Relaxed structures from a DFT study of the ligand transfer F* + Si(CH3)4 → CH3* + SiF(CH3)3, which hands CH3 to a top Al atom (originally bonded to 2 O and 2 F) on fluorinated α-Al2O3(0001), with 10.2 F per nm²

They can include metastable forms and reference structures, such as a clean host or a free molecule. Learned potentials proposed many of the starting structures, and made any amorphous part.

A slab (Al56C4F28H12O70Si), relaxed in r2SCAN+rVV10 with the first 42 atoms held:
171
Lattice="12.5758 0 0 -6.2879 10.891 0 0 0 30" pbc="T T F"
F 8.126 1.446 6.001
F 3.639 3.002 6.001
F -0.848 4.56 6
F 7.23 6.113 6.001
F 2.74 7.672 6
F -1.755 9.225 6
F 6.331 10.783 6
Al 0.031 0.167 7.603
Al 8.114 1.724 7.604
Al 3.624 3.28 7.603
Al -0.867 4.836 7.604
Al 7.217 6.391 7.604
Al 2.726 7.947 7.604
Al -1.766 9.503 7.603
F 8.436 0.029 8.319
F 3.944 1.584 8.319
F -0.547 3.14 8.318
F 7.538 4.697 8.318
F 3.046 6.253 8.318
F -1.445 7.808 8.318
F 6.639 9.364 8.318
O 11.106 0.622 8.385
O 1.325 1.072 8.357
O 6.614 2.178 8.385
O 9.409 2.628 8.357
O 2.123 3.734 8.385
O 4.918 4.184 8.357
O -2.368 5.29 8.385
O 0.427 5.74 8.357
O 5.716 6.846 8.385
O -4.065 7.295 8.357
O 1.225 8.402 8.385
O 4.02 8.852 8.357
O -3.267 9.957 8.384
O -0.472 10.407 8.357
Al 5.508 1.033 9.221
Al 1.017 2.589 9.221
Al 9.102 4.145 9.221
Al 4.61 5.701 9.221
Al 0.118 7.257 9.221
Al -4.372 8.813 9.221
Al 3.712 10.369 9.221
Al 2.663 0.47 9.541
Al 10.746 2.025 9.545
Al 6.257 3.581 9.543
Al 1.764 5.138 9.543
Al -2.727 6.693 9.541
Al 5.357 8.25 9.543
Al 0.865 9.805 9.543
O 4.29 0.111 10.465
O 6.814 0.527 10.491
O 9.61 0.9 10.472
O -0.203 1.666 10.469
O 2.322 2.081 10.486
O 5.122 2.456 10.467
O 7.883 3.219 10.47
O 10.406 3.636 10.489
O 0.626 4.011 10.467
O 3.391 4.778 10.467
O 5.915 5.194 10.485
O 8.712 5.566 10.465
O -1.101 6.333 10.467
O 1.423 6.749 10.488
O 4.22 7.124 10.467
O 6.982 7.89 10.464
O -3.067 8.304 10.484
O -0.271 8.679 10.466
O 2.492 9.447 10.469
O 5.015 9.863 10.49
O -4.763 10.235 10.464
Al 0.016 0.01 11.296
Al 8.1 1.565 11.305
Al 3.609 3.12 11.293
Al -0.885 4.678 11.297
Al 7.202 6.233 11.29
Al 2.708 7.79 11.296
Al -1.783 9.345 11.292
Al 5.38 1.03 11.82
Al 0.884 2.588 11.821
Al 8.969 4.14 11.822
Al 4.476 5.698 11.82
Al -0.015 7.253 11.821
Al -4.507 8.81 11.816
Al 3.579 10.368 11.825
O 11.152 0.519 12.638
O 1.101 0.93 12.646
O 3.869 1.696 12.643
O 6.665 2.07 12.637
O 2.172 3.628 12.625
O 4.697 4.041 12.647
O 7.454 4.805 12.645
O -2.319 5.179 12.626
O 0.204 5.596 12.649
O 5.76 6.74 12.625
O 8.285 7.156 12.638
O -1.528 7.916 12.649
O 1.27 8.294 12.629
O 3.796 8.709 12.65
O 6.559 9.477 12.648
O -3.219 9.848 12.618
O -0.692 10.263 12.647
O 8.356 0.141 12.663
O 9.188 2.485 12.661
O -0.627 3.25 12.657
O 2.965 6.363 12.651
Al 2.731 0.569 13.567
Al 10.816 2.128 13.591
Al 6.323 3.683 13.582
Al 1.829 5.236 13.58
Al -2.669 6.79 13.579
Al 5.424 8.352 13.576
Al 0.926 9.905 13.586
Al 12.464 0.01 13.894
Al 7.967 1.562 13.908
Al 3.48 3.118 13.884
Al -1.015 4.675 13.892
Al 7.065 6.233 13.88
Al 2.575 7.782 13.89
Al -1.917 9.336 13.883
O 6.848 0.424 14.748
O 2.374 1.972 14.714
O 10.45 3.536 14.748
O 5.962 5.091 14.731
O 1.467 6.642 14.735
O -3.026 8.2 14.729
O 5.065 9.756 14.729
O -2.225 10.852 14.741
F 9.531 1 14.834
O -0.412 1.526 14.777
F 5.047 2.57 14.801
O 7.668 3.085 14.774
F 0.55 4.126 14.801
O 3.171 4.632 14.759
F 8.644 5.696 14.752
O -1.323 6.19 14.761
F 4.14 7.235 14.808
O 6.762 7.746 14.756
F -0.349 8.792 14.802
O 2.266 9.298 14.761
F -4.84 10.345 14.803
Al 5.336 0.871 15.519
Al 0.892 2.436 15.519
Al 8.951 4.012 15.52
Al 4.462 5.538 15.518
Al -0.032 7.096 15.517
Al -4.523 8.649 15.517
Al 3.566 10.188 15.517
F 5.171 1.112 17.118
F 1.03 2.76 17.106
F 8.89 4.519 17.07
F 4.459 5.793 17.125
F -0.048 7.362 17.123
F -4.546 8.916 17.122
F 3.582 10.339 17.138
H 8.094 1.178 17.495
H 10.945 1.703 17.573
H 7.462 2.767 17.998
H -1.704 3.425 18.017
C 7.856 1.813 18.355
C 10.877 2.406 18.409
H 7.047 1.315 18.892
H -0.78 2.292 18.988
Si 9.36 2.049 19.456
H 3.557 10.527 19.774
H 8.873 4.406 20.036
C 9.652 0.484 20.435
C 9.048 3.49 20.604
H 8.784 0.236 21.05
H 10.51 0.591 21.102
H 8.172 3.314 21.233
H 9.9 3.665 21.265

A slab (Al56C4F28H12O70Si), relaxed in r2SCAN+rVV10 with the first 42 atoms held:
171
Lattice="12.5758 0 0 -6.2879 10.891 0 0 0 30" pbc="T T F"
F 8.126 1.446 6.001
F 3.639 3.002 6.001
F -0.848 4.56 6
F 7.23 6.113 6.001
F 2.74 7.672 6
F -1.755 9.225 6
F 6.331 10.783 6
Al 0.031 0.167 7.603
Al 8.114 1.724 7.604
Al 3.624 3.28 7.603
Al -0.867 4.836 7.604
Al 7.217 6.391 7.604
Al 2.726 7.947 7.604
Al -1.766 9.503 7.603
F 8.436 0.029 8.319
F 3.944 1.584 8.319
F -0.547 3.14 8.318
F 7.538 4.697 8.318
F 3.046 6.253 8.318
F -1.445 7.808 8.318
F 6.639 9.364 8.318
O 11.106 0.622 8.385
O 1.325 1.072 8.357
O 6.614 2.178 8.385
O 9.409 2.628 8.357
O 2.123 3.734 8.385
O 4.918 4.184 8.357
O -2.368 5.29 8.385
O 0.427 5.74 8.357
O 5.716 6.846 8.385
O -4.065 7.295 8.357
O 1.225 8.402 8.385
O 4.02 8.852 8.357
O -3.267 9.957 8.384
O -0.472 10.407 8.357
Al 5.508 1.033 9.221
Al 1.017 2.589 9.221
Al 9.102 4.145 9.221
Al 4.61 5.701 9.221
Al 0.118 7.257 9.221
Al -4.372 8.813 9.221
Al 3.712 10.369 9.221
Al 2.663 0.47 9.544
Al 10.747 2.026 9.542
Al 6.255 3.581 9.543
Al 1.764 5.138 9.542
Al -2.727 6.694 9.543
Al 5.358 8.249 9.542
Al 0.865 9.805 9.543
O 4.289 0.109 10.472
O 6.813 0.525 10.489
O 9.611 0.9 10.467
O -0.201 1.664 10.469
O 2.322 2.081 10.488
O 5.118 2.454 10.468
O 7.882 3.221 10.467
O 10.406 3.638 10.486
O 0.627 4.011 10.465
O 3.39 4.778 10.465
O 5.915 5.192 10.485
O 8.711 5.567 10.466
O -1.103 6.336 10.465
O 1.423 6.75 10.485
O 4.22 7.123 10.464
O 6.984 7.891 10.467
O -3.068 8.307 10.491
O -0.272 8.68 10.469
O 2.493 9.446 10.467
O 5.018 9.861 10.488
O -4.761 10.236 10.47
Al 0.016 0.009 11.299
Al 8.099 1.565 11.295
Al 3.606 3.122 11.296
Al -0.883 4.679 11.292
Al 7.2 6.234 11.292
Al 2.71 7.789 11.292
Al -1.782 9.345 11.303
Al 5.374 1.03 11.823
Al 0.884 2.585 11.821
Al 8.968 4.141 11.82
Al 4.476 5.696 11.817
Al -0.015 7.256 11.82
Al -4.502 8.811 11.823
Al 3.581 10.366 11.819
O 11.155 0.514 12.631
O 6.663 2.068 12.628
O 9.188 2.485 12.648
O -0.63 3.25 12.646
O 2.172 3.625 12.624
O 4.694 4.041 12.644
O 7.456 4.804 12.649
O -2.324 5.184 12.627
O 0.199 5.6 12.638
O 2.966 6.362 12.644
O 5.763 6.736 12.62
O 8.289 7.153 12.648
O 1.272 8.297 12.626
O 3.798 8.709 12.646
O -3.219 9.852 12.642
O 8.359 0.139 12.651
O 1.105 0.93 12.658
O 3.861 1.694 12.656
O -1.525 7.922 12.658
O 6.562 9.476 12.654
O -0.694 10.265 12.658
Al 2.729 0.575 13.592
Al 10.815 2.126 13.58
Al 6.317 3.678 13.58
Al 1.825 5.236 13.574
Al -2.663 6.795 13.581
Al 5.421 8.347 13.574
Al 0.936 9.905 13.578
Al 12.461 0.006 13.895
Al 7.971 1.562 13.889
Al 3.473 3.121 13.89
Al -1.018 4.676 13.883
Al 7.066 6.223 13.882
Al 2.578 7.784 13.884
Al -1.911 9.344 13.906
O 6.866 0.416 14.734
O 10.454 3.534 14.731
O 5.959 5.087 14.73
O 1.471 6.645 14.716
O 6.753 7.737 14.748
O -3.028 8.202 14.74
O 5.063 9.755 14.735
F 9.536 1.013 14.803
O -0.419 1.522 14.767
O 2.361 1.986 14.75
F 5.045 2.575 14.779
O 7.664 3.077 14.76
F 0.562 4.14 14.754
O 3.171 4.637 14.759
F 8.633 5.681 14.802
O -1.324 6.19 14.76
F 4.143 7.237 14.797
F -0.352 8.778 14.832
O 2.273 9.299 14.76
F -4.84 10.339 14.826
O -2.211 10.868 14.777
Al 5.377 0.887 15.522
Al 0.856 2.451 15.527
Al 8.954 3.985 15.516
Al 4.461 5.544 15.514
Al -0.021 7.076 15.522
Al -4.538 8.632 15.514
Al 3.563 10.207 15.515
F 5.455 1.331 17.09
F 0.692 2.923 17.076
F 8.935 4.26 17.12
F 4.449 5.819 17.118
F 0.058 7.205 17.141
F -4.63 8.795 17.133
H -2.097 9.582 17.117
F 3.542 10.479 17.12
H 1.788 0.269 17.67
H 3.07 1.513 17.704
C -1.715 9.499 18.14
H -0.663 9.792 18.143
C 2.462 0.841 18.316
H -1.761 8.443 18.409
H 1.841 1.466 18.958
Si -2.741 10.568 19.313
H -4.497 8.869 19.747
H 5.321 1.337 19.799
C 4.692 0.677 20.399
C -3.827 9.47 20.365
H 5.349 0.026 20.98
H -3.225 8.786 20.968
H -4.44 10.061 21.05
H 4.131 1.295 21.104

A slab (Al56C4F28H12O70Si), relaxed in r2SCAN+rVV10 with the first 42 atoms held:
171
Lattice="12.5758 0 0 -6.2879 10.891 0 0 0 30" pbc="T T F"
F 8.126 1.446 6.001
F 3.639 3.002 6.001
F -0.848 4.56 6
F 7.23 6.113 6.001
F 2.74 7.672 6
F -1.755 9.225 6
F 6.331 10.783 6
Al 0.031 0.167 7.603
Al 8.114 1.724 7.604
Al 3.624 3.28 7.603
Al -0.867 4.836 7.604
Al 7.217 6.391 7.604
Al 2.726 7.947 7.604
Al -1.766 9.503 7.603
F 8.436 0.029 8.319
F 3.944 1.584 8.319
F -0.547 3.14 8.318
F 7.538 4.697 8.318
F 3.046 6.253 8.318
F -1.445 7.808 8.318
F 6.639 9.364 8.318
O 11.106 0.622 8.385
O 1.325 1.072 8.357
O 6.614 2.178 8.385
O 9.409 2.628 8.357
O 2.123 3.734 8.385
O 4.918 4.184 8.357
O -2.368 5.29 8.385
O 0.427 5.74 8.357
O 5.716 6.846 8.385
O -4.065 7.295 8.357
O 1.225 8.402 8.385
O 4.02 8.852 8.357
O -3.267 9.957 8.384
O -0.472 10.407 8.357
Al 5.508 1.033 9.221
Al 1.017 2.589 9.221
Al 9.102 4.145 9.221
Al 4.61 5.701 9.221
Al 0.118 7.257 9.221
Al -4.372 8.813 9.221
Al 3.712 10.369 9.221
Al 2.663 0.47 9.544
Al 10.746 2.025 9.544
Al 6.256 3.581 9.542
Al 1.764 5.138 9.541
Al -2.728 6.693 9.544
Al 5.358 8.249 9.542
Al 0.865 9.805 9.544
O 4.29 0.107 10.47
O 6.813 0.524 10.489
O 9.609 0.899 10.469
O -0.203 1.665 10.468
O 2.321 2.082 10.485
O 5.12 2.454 10.464
O 7.882 3.221 10.468
O 10.406 3.637 10.487
O 0.626 4.011 10.465
O 3.39 4.779 10.462
O 5.916 5.194 10.485
O 8.711 5.567 10.467
O -1.102 6.334 10.468
O 1.423 6.749 10.486
O 4.221 7.124 10.464
O 6.985 7.89 10.468
O -3.068 8.306 10.491
O -0.272 8.679 10.469
O 2.492 9.446 10.467
O 5.017 9.861 10.487
O -4.761 10.235 10.469
Al 0.015 0.009 11.297
Al 8.097 1.566 11.3
Al 3.609 3.122 11.29
Al -0.884 4.678 11.294
Al 7.201 6.233 11.296
Al 2.71 7.789 11.291
Al -1.781 9.344 11.304
Al 5.375 1.029 11.822
Al 0.884 2.586 11.819
Al 8.966 4.141 11.823
Al 4.48 5.698 11.816
Al -0.015 7.255 11.821
Al -4.504 8.81 11.823
Al 3.578 10.366 11.821
O 11.153 0.513 12.63
O 3.858 1.696 12.637
O 6.665 2.065 12.627
O 2.168 3.628 12.625
O 4.693 4.046 12.636
O -2.323 5.183 12.628
O 0.202 5.597 12.646
O 2.969 6.364 12.641
O 5.765 6.738 12.624
O 8.29 7.153 12.65
O 1.272 8.296 12.626
O 3.798 8.71 12.647
O -3.218 9.851 12.639
O 8.356 0.137 12.658
O 1.102 0.93 12.651
O 9.187 2.483 12.65
O -0.627 3.25 12.651
O 7.455 4.804 12.653
O -1.524 7.922 12.657
O 6.561 9.475 12.655
O -0.693 10.264 12.658
Al 2.733 0.577 13.578
Al 10.811 2.125 13.579
Al 6.312 3.674 13.586
Al 1.834 5.237 13.568
Al -2.662 6.797 13.58
Al 5.422 8.347 13.581
Al 0.932 9.903 13.585
Al 12.459 0.005 13.892
Al 7.963 1.558 13.897
Al 3.479 3.121 13.881
Al -1.018 4.673 13.887
Al 7.068 6.225 13.888
Al 2.582 7.785 13.881
Al -1.911 9.348 13.908
O 2.369 1.983 14.731
F 5.054 2.579 14.732
O 10.451 3.532 14.733
O 5.959 5.09 14.734
O 1.478 6.64 14.715
O -3.026 8.204 14.74
O 5.063 9.755 14.739
O 6.858 0.413 14.752
F 9.533 1.009 14.81
O -0.424 1.522 14.761
O 7.663 3.077 14.762
F 0.548 4.127 14.805
O 3.171 4.635 14.756
F 8.633 5.681 14.806
O -1.325 6.188 14.761
F 4.148 7.238 14.789
O 6.761 7.742 14.757
F -0.343 8.769 14.817
O 2.271 9.295 14.763
F -4.84 10.348 14.816
O -2.21 10.879 14.766
Al 0.867 2.434 15.511
Al 8.952 3.985 15.516
Al 4.459 5.542 15.515
Al -0.015 7.072 15.51
Al -4.531 8.651 15.517
Al 3.561 10.204 15.518
Al 5.367 0.883 15.554
F 5.424 1.556 17.045
F 0.847 2.685 17.119
F 8.956 4.262 17.121
F 4.436 5.856 17.112
F 0.058 7.18 17.134
F -4.586 8.888 17.129
F 3.516 10.466 17.125
H -1.869 8.704 17.345
H -0.549 9.902 17.324
H -2.274 10.429 17.46
C -1.54 9.668 17.734
Si -1.418 9.615 19.625
H 0.875 8.668 19.701
H 6.263 0.771 19.818
H -0.331 7.387 19.78
H 4.552 1.17 19.932
H -3.366 8.102 19.891
H -3.872 9.786 19.966
C -0.096 8.396 20.122
C 5.306 0.437 20.227
C -3.089 9.088 20.27
H 0.012 8.367 21.209
H 5.385 0.457 21.316
H -3.09 9.038 21.362

A slab (Al56CF27H3O70), relaxed in r2SCAN+rVV10 with the first 42 atoms held:
157
Lattice="12.5758 0 0 -6.2879 10.891 0 0 0 30" pbc="T T F"
F 8.126 1.446 6.001
F 3.639 3.002 6.001
F -0.848 4.56 6
F 7.23 6.113 6.001
F 2.74 7.672 6
F -1.755 9.225 6
F 6.331 10.783 6
Al 0.031 0.167 7.603
Al 8.114 1.724 7.604
Al 3.624 3.28 7.603
Al -0.867 4.836 7.604
Al 7.217 6.391 7.604
Al 2.726 7.947 7.604
Al -1.766 9.503 7.603
F 8.436 0.029 8.319
F 3.944 1.584 8.319
F -0.547 3.14 8.318
F 7.538 4.697 8.318
F 3.046 6.253 8.318
F -1.445 7.808 8.318
F 6.639 9.364 8.318
O 11.106 0.622 8.385
O 1.325 1.072 8.357
O 6.614 2.178 8.385
O 9.409 2.628 8.357
O 2.123 3.734 8.385
O 4.918 4.184 8.357
O -2.368 5.29 8.385
O 0.427 5.74 8.357
O 5.716 6.846 8.385
O -4.065 7.295 8.357
O 1.225 8.402 8.385
O 4.02 8.852 8.357
O -3.267 9.957 8.384
O -0.472 10.407 8.357
Al 5.508 1.033 9.221
Al 1.017 2.589 9.221
Al 9.102 4.145 9.221
Al 4.61 5.701 9.221
Al 0.118 7.257 9.221
Al -4.372 8.813 9.221
Al 3.712 10.369 9.221
Al 2.663 0.47 9.542
Al 10.747 2.026 9.542
Al 6.255 3.581 9.543
Al 1.764 5.137 9.543
Al -2.727 6.693 9.543
Al 5.357 8.249 9.542
Al 0.866 9.805 9.542
O 4.288 0.11 10.466
O 6.814 0.525 10.486
O 9.61 0.9 10.467
O -0.203 1.666 10.468
O 2.321 2.082 10.487
O 5.118 2.456 10.466
O 7.882 3.223 10.467
O 10.406 3.637 10.488
O 0.627 4.012 10.467
O 3.39 4.779 10.467
O 5.915 5.194 10.488
O 8.712 5.567 10.468
O -1.101 6.333 10.468
O 1.423 6.749 10.489
O 4.22 7.124 10.468
O 6.984 7.889 10.469
O -3.068 8.304 10.487
O -0.271 8.678 10.466
O 2.493 9.445 10.468
O 5.017 9.861 10.488
O -4.763 10.235 10.466
Al 0.015 0.011 11.295
Al 8.098 1.566 11.296
Al 3.608 3.122 11.295
Al -0.884 4.677 11.295
Al 7.201 6.232 11.296
Al 2.709 7.79 11.296
Al -1.781 9.346 11.294
Al 5.375 1.03 11.822
Al 0.885 2.586 11.821
Al 8.966 4.141 11.822
Al 4.478 5.699 11.82
Al -0.014 7.254 11.82
Al -4.505 8.809 11.82
Al 3.579 10.366 11.82
O 11.153 0.515 12.629
O 3.862 1.698 12.645
O 6.663 2.072 12.623
O 2.169 3.627 12.63
O 4.694 4.045 12.646
O -2.322 5.182 12.63
O 5.763 6.74 12.63
O 1.272 8.294 12.629
O -3.22 9.849 12.626
O -0.695 10.262 12.643
O 8.357 0.139 12.65
O 1.103 0.93 12.65
O 9.186 2.486 12.65
O -0.627 3.251 12.653
O 7.455 4.806 12.655
O 0.203 5.597 12.651
O 2.967 6.364 12.652
O 8.288 7.152 12.651
O -1.524 7.918 12.651
O 3.798 8.709 12.651
O 6.56 9.475 12.652
Al 2.736 0.571 13.581
Al 10.809 2.126 13.579
Al 6.313 3.676 13.586
Al 1.831 5.237 13.577
Al -2.66 6.796 13.577
Al 5.424 8.351 13.579
Al 0.928 9.909 13.58
Al 12.46 0.008 13.888
Al 7.957 1.559 13.891
Al 3.482 3.116 13.89
Al -1.016 4.673 13.89
Al 7.069 6.228 13.89
Al 2.577 7.786 13.89
Al -1.913 9.348 13.888
O 6.852 0.418 14.728
O 2.368 1.978 14.733
O 10.452 3.533 14.737
O 5.96 5.092 14.736
O 1.468 6.644 14.734
O -3.02 8.201 14.732
O 5.063 9.757 14.735
F 9.533 1.015 14.802
O -0.426 1.522 14.763
F 5.046 2.582 14.783
O 7.659 3.076 14.762
F 0.546 4.123 14.812
O 3.166 4.633 14.761
F 8.633 5.68 14.811
O -1.323 6.189 14.764
F 4.141 7.235 14.813
O 6.763 7.746 14.763
F -0.348 8.791 14.802
O 2.271 9.3 14.763
F -4.842 10.349 14.807
O -2.216 10.861 14.755
Al 0.869 2.428 15.512
Al 8.95 3.984 15.512
Al 4.458 5.539 15.513
Al -0.032 7.101 15.511
Al -4.52 8.656 15.511
Al 3.561 10.213 15.511
Al 5.363 0.855 15.59
F 0.874 2.674 17.123
F 8.918 4.225 17.123
F 4.444 5.773 17.125
F -0.051 7.382 17.116
F -4.524 8.928 17.118
F 3.532 10.49 17.116
C 5.345 1.151 17.479
H 4.382 1.537 17.824
H 6.114 1.864 17.786
H 5.531 0.225 18.029
